Relaxed crystal structures

Li2ZnGeTe4 (I-4), relaxed in HSE06+D3:
{"group": "I-4", "cell": {"a": 6.191, "c": 11.609}, "sites": [["Li", "2a", 0, 0, 0], ["Li", "2c", 0, 0.5, 0.25], ["Zn", "2b", 0, 0, 0.5], ["Ge", "2d", 0, 0.5, 0.75], ["Te", "8g", 0.2397, 0.2584, 0.6237]]}

Ag2GaAlTe4 (I-4), relaxed in HSE06+D3:
{"group": "I-4", "cell": {"a": 6.28, "c": 11.854}, "sites": [["Ag", "2a", 0, 0, 0], ["Ag", "2c", 0, 0.5, 0.25], ["Ga", "2b", 0, 0, 0.5], ["Al", "2d", 0, 0.5, 0.75], ["Te", "8g", 0.2294, 0.2502, 0.6255]]}

Cu2GaAlTe4 (I-4), relaxed in HSE06+D3:
{"group": "I-4", "cell": {"a": 5.972, "c": 11.788}, "sites": [["Cu", "2a", 0, 0, 0], ["Cu", "2c", 0, 0.5, 0.25], ["Ga", "2b", 0, 0, 0.5], ["Al", "2d", 0, 0.5, 0.75], ["Te", "8g", 0.2434, 0.2497, 0.1254]]}
